Relaxed structures: Fm-3m Cs2GeF6(111) on R-3m Sb2Te3(0001)

3 cells of Cs2GeF6(111) on 7 of Sb2Te3(0001), with [2-1-1] along [41-50]; the film is strained by +4.7% and +4.7% in the plane and −3.3% along its normal. The learned potential PET-MAD placed the film on the substrate, for up to three pairs of terminations. DFT then relaxed up to 6 Å on each side of the interface, with the rest of the substrate held and the rest of the film rigid, and the same atoms of each slab alone.

The strained slab of Fm-3m Cs2GeF6(111) alone (24 Cs, 72 F and 12 Ge atoms), relaxed in r2SCAN+rVV10:
108
Lattice="-2.141 11.1251 0 -8.5641 -7.4168 0 0 0 30.24" pbc="T T F"
F -7.162 -4.703 6.679
Cs -6.452 -1.48 6.67
F -3.316 -0.472 6.675
F -8.905 0.742 6.674
F -5.022 1.475 6.679
F -2.482 1.98 6.675
F -7.599 4.472 6.674
Cs -4.312 4.702 6.669
F -1.177 5.708 6.675
F -6.763 6.924 6.675
F -2.881 7.657 6.679
Cs -2.172 10.882 6.669
Ge -3.605 0.994 7.678
Ge -7.886 5.938 7.678
Ge -1.464 7.174 7.677
F -6.03 -3.74 8.743
F -8.628 -0.719 8.737
F -4.713 0.021 8.743
F -2.205 0.518 8.738
F -3.89 2.442 8.742
F -8.996 4.965 8.742
F -6.487 5.461 8.738
F -2.573 6.202 8.743
F -1.748 8.622 8.742
Cs -7.171 2.232 8.862
Cs -0.748 3.467 8.862
Cs -5.029 8.411 8.862
Cs -3.592 0.992 11.507
Cs -7.874 5.936 11.507
Cs -1.451 7.173 11.507
F -8.866 -5.361 11.609
F -8.296 -2.87 11.61
F -4.317 -2.387 11.612
F -6.725 0.82 11.609
F -8.598 2.557 11.612
F -6.155 3.311 11.61
F -2.175 3.793 11.612
F -4.584 7 11.609
F -4.014 9.492 11.61
Ge -7.159 2.229 12.658
Ge -0.736 3.465 12.658
Ge -5.018 8.409 12.658
F -7.862 -4.281 13.705
F -3.31 -1.305 13.706
F -8.163 1.148 13.706
F -5.721 1.899 13.705
F -1.74 2.384 13.706
F -7.593 3.64 13.706
F -1.169 4.876 13.706
F -6.022 7.328 13.706
F -3.579 8.08 13.705
Cs -6.446 -1.478 13.81
Cs -4.305 4.702 13.81
Cs -2.164 10.883 13.81
Cs -7.16 2.228 16.439
Cs -0.737 3.464 16.439
Cs -5.019 8.409 16.439
F -6.011 -2.889 16.541
F -7.885 -1.151 16.544
F -5.442 -0.397 16.543
F -1.462 0.085 16.544
F -10.293 2.056 16.541
F -3.87 3.292 16.541
F -9.724 4.547 16.543
F -5.744 5.03 16.544
F -3.3 5.783 16.543
Ge -6.445 -1.48 17.59
Ge -4.304 4.701 17.59
Ge -2.163 10.882 17.59
F -7.449 -2.561 18.639
F -5.007 -1.809 18.637
F -6.879 -0.069 18.638
F -0.456 1.167 18.638
F -9.289 3.135 18.637
F -5.308 3.62 18.639
F -2.866 4.372 18.637
F -4.738 6.112 18.638
F -3.167 9.801 18.639
Cs -3.592 0.994 18.742
Cs -7.874 5.938 18.742
Cs -1.451 7.174 18.742
Cs -6.455 -1.488 21.387
Cs -4.314 4.693 21.387
Cs -2.173 10.873 21.387
F -7.145 -4.733 21.528
F -3.299 -0.461 21.523
F -8.918 0.734 21.532
F -5.004 1.448 21.528
F -2.495 1.97 21.532
F -7.581 4.483 21.523
F -1.158 5.72 21.523
F -6.777 6.914 21.532
F -2.863 7.628 21.528
Ge -3.6 0.983 22.589
Ge -7.882 5.927 22.589
Ge -1.459 7.164 22.589
F -6.046 -3.737 23.596
F -8.603 -0.728 23.592
F -4.716 -0.019 23.588
F -2.18 0.508 23.592
Cs -7.162 2.229 23.61
F -3.905 2.444 23.596
Cs -0.739 3.465 23.61
F -8.998 4.926 23.588
F -6.462 5.453 23.592
F -2.575 6.162 23.588
Cs -5.021 8.409 23.61
F -1.764 8.625 23.596
